Relaxed structures from a DFT study of one Re atom on free-standing monolayer 1H-MoS2 with two neighbouring S vacancies in the upper face

They can include metastable forms and reference structures, such as a clean host or a free molecule. Learned potentials proposed many of the starting structures, and made any amorphous part.

A slab (Mo27ReS52, net moment 1 μB), relaxed in r2SCAN+rVV10:
80
Lattice="14.2758 8.2421 0 -14.2758 8.2421 0 0 0 17" pbc="T T F"
S -0.804 1.501 6.762
S 0.858 15.063 6.754
S 11.785 6.812 6.857
S 2.36 1.442 6.981
S -2.41 4.191 6.954
S 0.825 4.167 6.994
S -10.242 6.83 6.964
S -0.785 6.927 7.046
S 10.29 9.633 6.983
S -0.776 12.357 7.008
S 2.388 12.355 7.041
S -5.556 4.126 7.061
S 3.978 4.108 7.13
S 7.126 4.138 7.134
S -7.125 6.882 7.076
S -3.975 6.909 7.068
S 2.404 6.869 7.11
S 5.559 6.862 7.144
S 8.723 6.885 7.1
S -5.573 9.643 7.109
S -2.384 9.647 7.077
S 0.812 9.625 7.077
S 3.976 9.608 7.113
S 7.142 9.602 7.101
S -8.746 9.654 7.095
S 5.58 12.336 7.067
S -3.992 12.363 7.072
Mo 13.529 7.837 8.139
Mo -2.316 2.334 8.419
Mo -11.943 7.772 8.395
Mo 0.649 2.308 8.467
Mo -0.799 5.05 8.544
Mo 0.781 13.382 8.523
Mo -7.132 5.041 8.626
Mo -3.956 5.05 8.592
Mo 2.362 5.014 8.645
Mo -8.743 7.796 8.601
Mo -5.554 7.799 8.645
Mo -2.376 7.809 8.622
Mo 0.796 7.796 8.637
Mo 10.403 7.827 8.555
Mo -10.37 10.493 8.639
Mo 8.757 10.537 8.612
Mo -3.963 10.555 8.646
Mo -0.774 10.562 8.614
Mo 2.376 10.558 8.637
Mo -2.332 13.297 8.551
Mo 3.971 13.281 8.578
Mo 5.546 5.032 8.702
Mo 8.746 5.058 8.66
Mo 3.968 7.787 8.685
Mo 7.163 7.793 8.679
Mo -7.158 10.543 8.678
Mo 5.568 10.534 8.657
S -2.028 15.22 10.023
S 0.691 4.042 10.117
S -2.322 4.059 10.085
S -10.419 6.889 10.063
S 10.489 9.649 10.084
S -0.741 12.458 10.122
S 2.333 12.472 10.13
Re 0.459 15.792 10.123
S 1.957 1.185 10.166
S -5.522 4.127 10.168
S 3.913 4.069 10.219
S 7.158 4.134 10.239
S -0.8 6.85 10.154
S 2.356 6.849 10.212
S -7.164 6.878 10.179
S -3.95 6.864 10.177
S 5.565 6.88 10.246
S 8.841 6.92 10.177
S -8.783 9.589 10.201
S -5.547 9.626 10.212
S -2.357 9.644 10.184
S 0.792 9.641 10.189
S 3.959 9.649 10.216
S 7.188 9.639 10.211
S -3.896 12.414 10.171
S 5.542 12.39 10.178

A slab (Mo27ReS52, net moment 1 μB), relaxed in r2SCAN+rVV10:
80
Lattice="14.2758 8.2421 0 -14.2758 8.2421 0 0 0 17" pbc="T T F"
Re -0.842 15.995 6.223
S -0.786 1.341 7.49
S -11.813 9.659 7.471
S -5.568 4.125 7.634
S -2.405 4.104 7.57
S 0.83 4.117 7.558
S 3.994 4.136 7.64
S -10.294 6.9 7.558
S -7.131 6.878 7.641
S -3.97 6.868 7.645
S -0.794 6.86 7.625
S 2.388 6.87 7.642
S 11.908 6.878 7.571
S -8.696 9.634 7.641
S 0.787 9.604 7.642
S 3.956 9.615 7.649
S 10.267 9.619 7.574
S -0.804 12.335 7.59
S 2.346 12.357 7.581
S 5.542 12.367 7.625
S 0.725 15.159 7.567
S 7.148 4.127 7.669
S 5.551 6.872 7.668
S 8.713 6.873 7.651
S -5.546 9.619 7.669
S -2.384 9.606 7.654
S 7.12 9.617 7.65
S -3.962 12.357 7.657
Mo 0.843 2.183 8.999
Mo -11.947 7.872 9.008
Mo -2.381 2.207 9.058
Mo -0.788 4.977 9.126
Mo 0.737 13.321 9.082
Mo 3.918 13.314 9.132
Mo 3.953 2.283 9.161
Mo -7.152 5.045 9.19
Mo -3.962 5.016 9.174
Mo 2.38 5.017 9.172
Mo 5.555 5.038 9.221
Mo 8.742 5.049 9.215
Mo -8.74 7.794 9.172
Mo -5.551 7.778 9.213
Mo -2.374 7.766 9.198
Mo 0.791 7.768 9.193
Mo 3.957 7.788 9.214
Mo 7.139 7.794 9.216
Mo 10.336 7.821 9.16
Mo 13.503 7.856 9.189
Mo -7.134 10.535 9.222
Mo -3.955 10.532 9.219
Mo -0.789 10.535 9.192
Mo 2.361 10.55 9.183
Mo 5.537 10.546 9.198
Mo 8.727 10.535 9.183
Mo -2.33 13.291 9.169
S 0.761 3.969 10.642
S 2.229 1.286 10.686
S -2.332 4.004 10.664
S -5.551 4.121 10.74
S 3.938 4.094 10.748
S -0.787 6.796 10.721
S -10.447 6.913 10.651
S 12.026 6.952 10.727
S -8.76 9.607 10.748
S 0.792 9.615 10.747
S 10.395 9.619 10.72
S -0.748 12.436 10.727
S 5.497 12.404 10.722
S 2.315 12.462 10.682
S 7.15 4.129 10.776
S -3.953 6.835 10.754
S 2.362 6.837 10.753
S -7.17 6.87 10.751
S 5.548 6.877 10.775
S 8.765 6.896 10.751
S -5.545 9.61 10.776
S -2.36 9.607 10.762
S 3.943 9.643 10.757
S 7.141 9.638 10.758
S -3.923 12.39 10.755

A slab (Mo27ReS52, net moment 1 μB), relaxed in r2SCAN+rVV10:
80
Lattice="14.2758 8.2421 0 -14.2758 8.2421 0 0 0 17" pbc="T T F"
S 2.639 1.523 5.934
Re 1.575 0.908 7.637
S -0.768 1.368 7.608
S 0.802 15.134 7.608
S 11.917 6.879 7.774
S 10.32 9.642 7.846
S -0.764 12.357 7.846
S 3.879 4.025 7.95
S -5.564 4.12 7.926
S 7.096 4.096 7.937
S -2.407 4.161 7.868
S 0.765 4.161 7.914
S -10.289 6.822 7.914
S 5.527 6.822 7.947
S -3.99 6.884 7.941
S -0.815 6.907 7.927
S 8.724 6.861 7.902
S -8.849 9.587 7.95
S -5.603 9.616 7.947
S -2.404 9.63 7.926
S 0.787 9.605 7.926
S 3.968 9.586 7.941
S 7.139 9.586 7.926
S 2.401 12.318 7.868
S 5.574 12.324 7.927
S -3.971 12.366 7.902
S -7.153 6.865 7.95
S 2.369 6.855 7.95
Mo 13.554 7.824 9.194
Mo -2.289 2.294 9.334
Mo 0.843 13.353 9.334
Mo 0.509 2.379 9.448
Mo -11.96 7.492 9.448
Mo 10.382 7.812 9.393
Mo -2.318 13.326 9.393
Mo 3.748 2.163 9.459
Mo -7.142 5.019 9.495
Mo -3.974 5.029 9.474
Mo 2.342 5.012 9.498
Mo 5.501 4.978 9.494
Mo 8.726 5.037 9.465
Mo -0.828 5.062 9.467
Mo -8.763 7.762 9.498
Mo -5.574 7.784 9.504
Mo -2.398 7.808 9.492
Mo 0.776 7.788 9.495
Mo 3.955 7.764 9.504
Mo 7.148 7.756 9.479
Mo -7.214 10.516 9.494
Mo 2.369 10.527 9.474
Mo 5.563 10.502 9.492
Mo 8.748 10.518 9.457
Mo -3.984 10.553 9.479
Mo -0.792 10.558 9.457
Mo 3.971 13.235 9.467
S 1.989 1.147 10.898
S 12.126 7 10.876
S 10.457 9.619 10.948
S -0.716 12.487 10.948
S -2.349 4.031 10.985
S 3.88 3.996 11.022
S -5.541 4.092 11.035
S 7.121 4.11 11.034
S 5.549 6.824 11.042
S -3.973 6.86 11.047
S -0.821 6.881 11.045
S 8.803 6.884 10.992
S -8.875 9.603 11.022
S -5.59 9.634 11.042
S 0.774 9.638 11.035
S 3.955 9.612 11.047
S 7.175 9.585 11.033
S -2.386 9.662 11.033
S 5.55 12.331 11.045
S -3.912 12.422 10.992
S 2.318 12.433 10.985
S 0.718 4.116 11.066
S -10.351 6.805 11.066
S -7.16 6.858 11.055
S 2.36 6.852 11.055

A slab (Mo27ReS52, net moment 3 μB), relaxed in r2SCAN+rVV10:
80
Lattice="14.2758 8.2421 0 -14.2758 8.2421 0 0 0 17" pbc="T T F"
S -0.814 1.455 6.754
S 0.885 15.041 6.762
S 11.78 6.803 6.857
S -2.394 4.134 7.04
S 0.782 4.202 6.964
S -10.267 6.876 6.993
S -11.859 9.569 6.98
S 10.301 9.636 7.009
S -0.801 12.339 6.982
S 2.412 12.304 6.953
S 5.594 12.343 7.046
S -5.546 4.135 7.077
S 3.975 4.086 7.095
S 5.552 6.84 7.108
S 8.698 6.848 7.072
S -7.137 6.892 7.11
S -3.979 6.884 7.113
S -0.815 6.909 7.066
S 2.385 6.876 7.076
S -8.741 9.636 7.129
S -5.566 9.628 7.144
S -2.402 9.629 7.1
S 0.783 9.612 7.061
S 3.983 9.59 7.067
S 7.15 9.598 7.076
S -7.142 12.347 7.134
S -3.964 12.356 7.099
Mo -0.737 16.042 8.14
Mo 0.747 2.257 8.394
Mo 0.85 13.313 8.418
Mo -2.309 2.23 8.523
Mo -11.965 7.655 8.466
Mo 3.961 13.27 8.543
Mo 3.889 2.26 8.639
Mo -7.138 5.036 8.636
Mo -3.956 5.023 8.636
Mo -0.801 5.043 8.578
Mo 2.368 5.017 8.6
Mo -8.765 7.783 8.644
Mo 0.787 7.789 8.625
Mo 3.965 7.778 8.645
Mo 7.147 7.778 8.646
Mo 10.337 7.819 8.552
Mo 2.383 10.535 8.591
Mo 5.562 10.524 8.621
Mo 8.747 10.535 8.614
Mo -0.784 10.56 8.611
Mo -2.308 13.34 8.555
Mo 5.539 5.017 8.678
Mo 8.74 5.048 8.66
Mo -5.56 7.788 8.684
Mo -2.381 7.799 8.656
Mo -7.157 10.531 8.702
Mo -3.958 10.552 8.679
S 12.154 7.122 10.023
Re -0.384 0.747 10.123
S -2.321 4.03 10.129
S 0.744 4.02 10.062
S -10.442 6.823 10.116
S 10.406 9.616 10.123
S 2.342 12.446 10.084
S -0.687 12.503 10.083
S -5.543 4.11 10.189
S 3.9 4.086 10.201
S 7.147 4.135 10.239
S -3.953 6.848 10.216
S -0.787 6.85 10.177
S 2.361 6.844 10.179
S -7.179 6.86 10.211
S 5.55 6.871 10.212
S 8.79 6.905 10.171
S -12.285 9.347 10.166
S -8.808 9.599 10.218
S -5.548 9.624 10.246
S 0.801 9.641 10.167
S 3.956 9.634 10.177
S 7.161 9.624 10.184
S -2.347 9.65 10.21
S -3.875 12.441 10.177
S 5.52 12.369 10.154

A slab (Mo27ReS52, net moment 3 μB), relaxed in r2SCAN+rVV10:
80
Lattice="14.2758 8.2421 0 -14.2758 8.2421 0 0 0 17" pbc="T T F"
S 0.796 15.082 6.75
S -0.817 1.422 6.767
S 2.335 1.45 6.947
S -2.423 4.166 6.936
S -10.278 6.835 6.939
S 11.818 6.851 6.9
S -5.575 4.118 7.038
S 0.792 4.135 6.98
S -4 6.898 7.048
S -0.811 6.912 7.023
S 0.782 9.616 7.045
S 10.275 9.613 6.976
S 2.374 12.344 6.99
S 5.562 12.331 7.034
S -0.813 12.355 6.98
S 3.956 4.105 7.105
S 7.11 4.131 7.118
S -7.157 6.883 7.059
S 2.378 6.855 7.082
S 5.544 6.855 7.12
S 8.719 6.88 7.089
S -8.768 9.645 7.081
S -5.592 9.638 7.093
S -2.41 9.64 7.056
S 3.956 9.596 7.078
S 7.127 9.593 7.076
S -4.003 12.371 7.063
Re -0.711 16.068 8.212
Mo -2.325 2.31 8.403
Mo -11.99 7.775 8.355
Mo 0.624 2.262 8.457
Mo -0.823 5.035 8.524
Mo -2.346 13.308 8.543
Mo 3.944 13.272 8.54
Mo 0.772 13.367 8.473
Mo 3.881 2.253 8.62
Mo -7.156 5.036 8.6
Mo -3.975 5.035 8.569
Mo 2.339 5.002 8.62
Mo 8.728 5.053 8.648
Mo -8.781 7.788 8.587
Mo -5.579 7.791 8.626
Mo -2.399 7.799 8.6
Mo 0.772 7.787 8.607
Mo 10.383 7.822 8.564
Mo 2.352 10.549 8.596
Mo 5.545 10.528 8.624
Mo 8.737 10.532 8.593
Mo -3.98 10.553 8.63
Mo -0.797 10.558 8.587
Mo 5.525 5.027 8.68
Mo 3.946 7.779 8.653
Mo 7.146 7.787 8.658
Mo -7.179 10.535 8.662
S -10.485 6.873 10.04
S -2.032 15.235 10.01
S 1.985 1.183 10.124
S -2.34 4.043 10.067
S 0.67 4.019 10.092
S -5.545 4.123 10.144
S -0.819 6.84 10.13
S 10.461 9.654 10.078
S 5.514 12.384 10.144
S -0.744 12.465 10.098
S 2.313 12.463 10.09
S 3.89 4.07 10.198
S 7.134 4.127 10.221
S 2.332 6.842 10.182
S -7.195 6.869 10.158
S -3.972 6.851 10.155
S 5.54 6.877 10.22
S 8.812 6.912 10.17
S -8.809 9.583 10.182
S -5.566 9.619 10.194
S -2.374 9.637 10.162
S 0.772 9.636 10.156
S 3.933 9.643 10.18
S 7.161 9.636 10.186
S -3.911 12.413 10.158
Mo 0.542 15.655 10.25

A slab (Mo27ReS52, net moment 5 μB), relaxed in r2SCAN+rVV10:
80
Lattice="14.2758 8.2421 0 -14.2758 8.2421 0 0 0 17" pbc="T T F"
S -0.783 1.414 6.769
S 11.741 6.78 6.795
S 0.833 15.1 6.768
S 2.444 1.412 6.874
S -2.394 4.126 6.947
S 0.796 4.146 6.928
S -10.288 6.86 6.928
S 10.281 9.619 6.929
S -0.806 12.337 6.929
S 2.376 12.349 6.946
S -5.561 4.117 7.009
S 3.977 4.105 7.032
S 7.118 4.11 7.048
S -7.14 6.868 7.022
S -3.978 6.866 7.027
S -0.805 6.879 7.004
S 2.377 6.867 7.022
S 5.535 6.857 7.048
S 8.678 6.854 7.005
S -8.733 9.635 7.032
S -5.571 9.608 7.048
S -2.396 9.611 7.021
S 0.785 9.611 7.009
S 3.956 9.607 7.027
S 7.125 9.605 7.021
S -4.002 12.331 7.005
S 5.555 12.349 7.003
Re 13.457 7.77 8.117
Mo -2.332 2.244 8.418
Mo 0.818 2.228 8.382
Mo -11.938 7.837 8.382
Mo 0.776 13.344 8.418
Mo -0.8 5.007 8.517
Mo 10.331 7.798 8.483
Mo -2.357 13.291 8.483
Mo 3.936 13.289 8.517
Mo 3.925 2.267 8.573
Mo -7.148 5.03 8.569
Mo -3.959 5.009 8.555
Mo 2.362 5.008 8.551
Mo 5.539 5.027 8.609
Mo 8.722 5.036 8.578
Mo -8.758 7.785 8.551
Mo -5.563 7.772 8.593
Mo -2.384 7.778 8.576
Mo 0.782 7.779 8.569
Mo 3.948 7.782 8.593
Mo 7.133 7.783 8.586
Mo -7.154 10.526 8.609
Mo -3.97 10.529 8.586
Mo -0.796 10.55 8.55
Mo 5.544 10.532 8.576
Mo 8.738 10.521 8.55
Mo 2.358 10.552 8.555
S 12.129 7.003 9.92
S 0.748 3.99 10.026
S -10.447 6.896 10.026
S 10.42 9.602 10.047
S -0.751 12.466 10.047
S 2.133 1.232 10.098
S -2.33 4.01 10.054
S -5.544 4.103 10.115
S 3.919 4.092 10.135
S -3.959 6.834 10.131
S -0.797 6.826 10.107
S 2.351 6.838 10.128
S -7.179 6.86 10.128
S 8.778 6.892 10.097
S -8.773 9.591 10.135
S -2.366 9.626 10.129
S 0.78 9.632 10.114
S 3.938 9.639 10.131
S 7.153 9.623 10.13
S -3.918 12.399 10.097
S 5.513 12.382 10.107
S 2.308 12.462 10.053
Mo 0.012 0.008 10.232
S 7.142 4.124 10.159
S 5.542 6.873 10.153
S -5.553 9.606 10.153

A slab (Mo27ReS52, net moment 5 μB), relaxed in r2SCAN+rVV10:
80
Lattice="14.2758 8.2421 0 -14.2758 8.2421 0 0 0 17" pbc="T T F"
Re 13.484 7.786 5.991
S -0.8 1.422 7.662
S 11.874 6.857 7.714
S -11.836 9.649 7.718
S 0.825 15.086 7.67
S -2.408 4.127 7.803
S 0.817 4.145 7.777
S -10.278 6.877 7.778
S 10.285 9.646 7.798
S -0.778 12.331 7.802
S 2.367 12.338 7.806
S -5.563 4.129 7.873
S 3.987 4.126 7.877
S 7.144 4.124 7.901
S -7.129 6.876 7.88
S -3.971 6.875 7.886
S -0.796 6.876 7.862
S 2.39 6.872 7.88
S 5.553 6.868 7.902
S 8.713 6.871 7.87
S -8.708 9.631 7.877
S -5.55 9.619 7.903
S -2.381 9.611 7.884
S 0.793 9.604 7.875
S 3.966 9.608 7.887
S 7.13 9.617 7.883
S -3.967 12.354 7.872
S 5.556 12.358 7.862
Mo 0.797 2.224 9.214
Mo -11.948 7.816 9.218
Mo 13.499 7.803 9.179
Mo -2.348 2.249 9.287
Mo 0.776 13.331 9.292
Mo 3.939 2.274 9.402
Mo -7.148 5.043 9.43
Mo -3.962 5.023 9.417
Mo -0.795 4.994 9.363
Mo 2.374 5.016 9.405
Mo 8.748 5.051 9.437
Mo -8.744 7.79 9.406
Mo -2.375 7.778 9.437
Mo 0.793 7.773 9.43
Mo 7.15 7.792 9.444
Mo 10.359 7.817 9.36
Mo -3.952 10.54 9.446
Mo -0.784 10.542 9.419
Mo 2.368 10.543 9.419
Mo 5.547 10.539 9.437
Mo 8.736 10.535 9.417
Mo -2.325 13.309 9.362
Mo 3.928 13.299 9.364
Mo 5.554 5.034 9.455
Mo -5.553 7.783 9.452
Mo 3.962 7.784 9.452
Mo -7.138 10.535 9.455
S 2.19 1.264 10.88
S -2.33 4.018 10.909
S 0.75 3.973 10.872
S -10.457 6.904 10.876
S 12.087 6.983 10.865
S 10.421 9.612 10.92
S -0.741 12.463 10.923
S 2.317 12.459 10.913
S -5.548 4.118 10.98
S 3.933 4.089 10.981
S 7.157 4.132 11.005
S -3.954 6.845 10.994
S -0.788 6.809 10.961
S 2.364 6.836 10.989
S -7.173 6.872 10.989
S 5.559 6.873 11.008
S 8.796 6.903 10.966
S -8.767 9.604 10.982
S -5.543 9.621 11.009
S -2.359 9.624 10.993
S 0.792 9.621 10.981
S 3.951 9.638 10.995
S 7.155 9.63 10.992
S -3.9 12.41 10.966
S 5.504 12.396 10.962
